Relaxed surfaces of TiGe3Ag4Te8 (R-3m)

Miller indices refer to the conventional cell with roughly a = 8.4 Å, c = 20.4 Å. A slab's termination, or an adsorbate's site, needn't be the most stable one. Unless it was free, the lattice is the bulk crystal's, which may come from another functional.

A (01-12) slab (8 Ag, 6 Ge, 16 Te and 2 Ti atoms), relaxed in r2SCAN with the first 16 atoms held:
32
Lattice="8.293 0 0 0 8.327 0 0 0 23.6649" pbc="T T F"
Ti 0 0 10.398
Ge 4.146 0 10.398
Te 2.024 1.975 10.357
Te 6.269 1.975 10.439
Ag 0 4.164 10.398
Ag 4.146 4.164 10.398
Te 2.024 6.352 10.357
Te 6.269 6.352 10.439
Te 8.252 0 13.226
Ag 2.09 2.082 13.336
Ge 6.237 2.082 13.336
Te 0.039 4.164 13.321
Ag 2.09 6.245 13.336
Ge 6.237 6.245 13.336
Te 4.142 0 13.352
Te 4.222 4.164 13.446
Te 4.165 0 7.401
Ag 6.196 2.091 7.504
Te 4.129 4.164 7.452
Te 8.231 4.164 7.452
Ag 6.196 6.236 7.504
Te 8.283 0 7.57
Ge 2.09 2.121 7.637
Ge 2.09 6.206 7.637
Ag 1.805 0 15.354
Ge 0.153 4.164 16.106
Ti 4.16 4.164 16.069
Ag 4.485 0 16.282
Te 6.1 2.291 16.407
Te 6.1 6.036 16.407
Te 2.2 2.34 16.788
Te 2.2 5.987 16.788

A (02-21) slab (24 Ag, 18 Ge, 48 Te and 6 Ti atoms), relaxed in r2SCAN with the first 40 atoms held:
96
Lattice="14.3441 0 0 4.834 15.9371 0 0 0 25.35" pbc="T T F"
Te 13.15 2.426 10.9
Te 14.421 6.615 10.9
Te 15.567 10.394 10.9
Te 16.838 14.583 10.9
Te 7.217 6.513 10.963
Te 9.634 14.481 10.963
Te 5.978 2.538 11.082
Te 8.395 10.506 11.082
Ge 3.586 1.088 11.845
Ge 10.758 1.088 11.845
Ge 4.795 5.072 11.845
Ag 11.967 5.072 11.845
Ge 6.003 9.056 11.845
Ge 13.175 9.056 11.845
Ge 7.212 13.041 11.845
Ag 14.384 13.041 11.845
Te 3.611 7.606 12.608
Te 6.028 15.575 12.608
Te 2.372 3.631 12.728
Te 4.789 11.6 12.728
Te 9.512 3.529 12.791
Te 10.783 7.718 12.791
Te 11.929 11.498 12.791
Te 13.2 15.687 12.791
Ti 7.172 2.175 13.62
Ag 14.344 2.175 13.62
Ag 8.381 6.16 13.62
Ag 15.553 6.16 13.62
Ti 9.589 10.144 13.62
Ag 16.761 10.144 13.62
Ag 10.798 14.128 13.62
Ag 17.97 14.128 13.62
Te 4.832 0.822 14.45
Te 5.978 4.601 14.45
Te 7.249 8.79 14.45
Te 8.395 12.57 14.45
Te 11.972 0.719 14.513
Te 14.389 8.688 14.513
Te 13.15 4.713 14.632
Te 15.567 12.682 14.632
Te 13.895 4.218 7.145
Te 15.996 12.344 7.288
Te 15.563 8.267 7.507
Te 12.991 0.309 7.572
Te 8.629 8.746 7.601
Ge 13.187 6.582 8.38
Ag 7.218 10.946 8.444
Ge 11.959 2.877 8.538
Ge 6.43 7.515 8.518
Ge 14.505 10.467 8.464
Ge 8.36 14.839 8.538
Te 3.861 5.894 8.64
Te 11.928 9.898 8.56
Ge 15.464 14.816 8.57
Te 2.227 1.219 9.123
Te 9.385 1.562 9.065
Ag 15.69 4.81 9.104
Te 10.737 5.442 9.214
Te 6.087 13.43 9.169
Te 13.005 13.797 9.241
Te 4.634 9.439 9.329
Ag 3.802 3.367 9.445
Ag 17.72 12.08 9.503
Ti 19.074 15.911 9.902
Ag 7.085 0.19 10.046
Ti 2.468 7.774 9.954
Ag 9.854 8.102 10.078
Ag 8.451 4.004 10.177
Ag 10.898 11.914 10.172
Ge 3.39 3.222 15.202
Ge 5.987 11.134 15.166
Ag 2.81 7.692 15.313
Ag 5.381 15.596 15.33
Ge 14.355 15.64 15.298
Ge 12.277 7.329 15.869
Ag 9.072 7.615 16.103
Ag 11.367 15.503 16.138
Te 8.204 1.944 16.228
Ge 11.029 3.499 16.158
Ag 8.084 4.931 16.154
Te 10.775 9.848 16.239
Ag 10.414 12.778 16.252
Ge 13.446 11.658 16.36
Te 1.541 1.919 16.642
Te 2.655 5.322 16.72
Te 4.063 9.716 16.707
Ti 16.941 11.909 16.763
Ti 14.438 4.294 16.88
Ag 12.937 0.3 17.303
Ag 15.575 8.913 17.342
Te 4.444 13.694 17.276
Te 10.184 5.691 17.633
Te 12.399 13.718 17.807
Te 13.943 6.752 18.002
Te 12.622 2.812 18.275
Te 15.107 11.332 18.551

A (11-23) slab (12 Ag, 9 Ge, 24 Te and 3 Ti atoms), relaxed in r2SCAN with the first 20 atoms held:
48
Lattice="8.293 0 0 -4.1123 13.8036 0 0 0 25.2258" pbc="T T F"
Te 2.092 3.198 10.713
Te 6.337 3.233 10.786
Te 0.107 10.014 10.781
Te 4.29 10.068 10.895
Ag 0.068 1.235 11.681
Ag 4.215 1.235 11.681
Ge -1.988 8.137 11.681
Ag 2.159 8.137 11.681
Te 0.027 6.206 12.468
Te 4.21 6.26 12.581
Te -2.02 13.041 12.576
Te 2.225 13.076 12.65
Ag 2.159 4.37 13.454
Ge 6.305 4.37 13.454
Ge 0.102 11.271 13.454
Ti 4.249 11.271 13.454
Te 0.107 2.479 14.326
Te -2.02 9.467 14.257
Te 2.225 9.502 14.331
Te 4.29 2.533 14.439
Te -0.239 3.455 7.325
Te 2.223 5.962 8.107
Ag 6.187 1.708 8.26
Ge 1.857 1.821 8.319
Te -1.95 6.752 9.028
Te -3.996 13.671 8.974
Te 0.124 13.722 9.027
Ag 0.665 7.846 9.234
Ag 3.55 8.059 9.19
Ti 0.066 4.912 9.615
Ag 2.108 11.933 10.002
Ge -1.987 12.082 10.04
Ge 4.3 5.039 10.148
Ag 0.044 7.424 15.066
Ge 6.432 0.832 15.345
Te 4.321 12.632 15.935
Te 6.24 5.633 16.215
Te 2.129 5.664 16.209
Ge 2.422 10.915 16.562
Te -0.064 11.86 16.561
Ti 4.193 3.82 16.728
Ge 0.262 3.657 16.84
Ag 4.35 7.513 16.804
Ag 3.9 0.704 17.01
Ag -2.442 10.204 16.994
Te 6.199 2.253 17.875
Te 2.33 2.542 18.273
Te 3.573 9.528 18.439

A (12-32) slab (16 Ag, 12 Ge, 32 Te and 4 Ti atoms), relaxed in r2SCAN with the first 24 atoms held:
64
Lattice="11.7521 0 0 -5.8038 13.1175 0 0 0 25.3638" pbc="T T F"
Te 5.871 7.8 11.231
Ag 0 1.322 11.317
Te 2.923 1.342 11.31
Ge 5.876 1.322 11.317
Te 8.83 1.301 11.323
Ag -2.902 7.88 11.317
Ge 2.974 7.88 11.317
Te 0.077 7.961 11.402
Te 5.929 3.961 12.516
Ag 2.95 3.948 12.633
Ge 8.826 3.948 12.633
Ti 0.048 10.507 12.633
Ag 5.924 10.507 12.633
Te -2.779 10.562 12.614
Te -0.029 3.936 12.75
Te 2.876 10.452 12.651
Ge 2.926 0.016 13.949
Ag 8.802 0.016 13.949
Ge 0.024 6.575 13.949
Ag 5.9 6.575 13.949
Te 8.823 6.596 13.942
Te 0.019 13.053 13.863
Te 0.029 0.097 14.035
Te 2.978 6.554 13.956
Te 2.24 0.43 6.688
Te 9.498 0.49 7.03
Ti 0.113 0.671 8.158
Ag 2.694 2.767 8.299
Te 5.887 2.732 8.639
Te -2.716 8.965 8.585
Te 2.892 9.182 8.714
Ag 4.021 0.249 8.808
Ge 5.662 9.065 8.768
Ag 0.023 9.226 8.832
Ge 8.728 2.537 8.869
Te 3.46 5.469 8.877
Te -0.095 3.139 8.958
Ag 3.024 11.965 9.181
Te 8.499 5.299 9.871
Ge -2.916 11.241 9.881
Te 6.06 11.629 9.921
Ti 5.867 5.078 10.137
Te 0.317 11.812 10.125
Ag 1.395 5.269 10.655
Ge 3.047 9.376 15.1
Te 8.991 2.649 15.221
Ag -2.931 9.141 15.201
Te 5.861 9.185 15.186
Te 0.089 9.31 15.201
Ti 0.082 2.602 15.502
Te 2.83 2.603 15.575
Ag 4.731 4.682 15.641
Ge 8.943 5.101 16.127
Ag 7.265 0.745 16.33
Ge 5.864 11.876 16.369
Te -0.224 5.147 16.667
Ag -0.221 11.638 16.715
Te -3.116 11.448 16.815
Te 3.138 11.6 16.787
Te 6.725 5.596 17.429
Ge 2.831 0.881 17.693
Ag 6.128 3.016 17.657
Te -0.082 1.204 17.78
Te 5.539 0.593 18.586
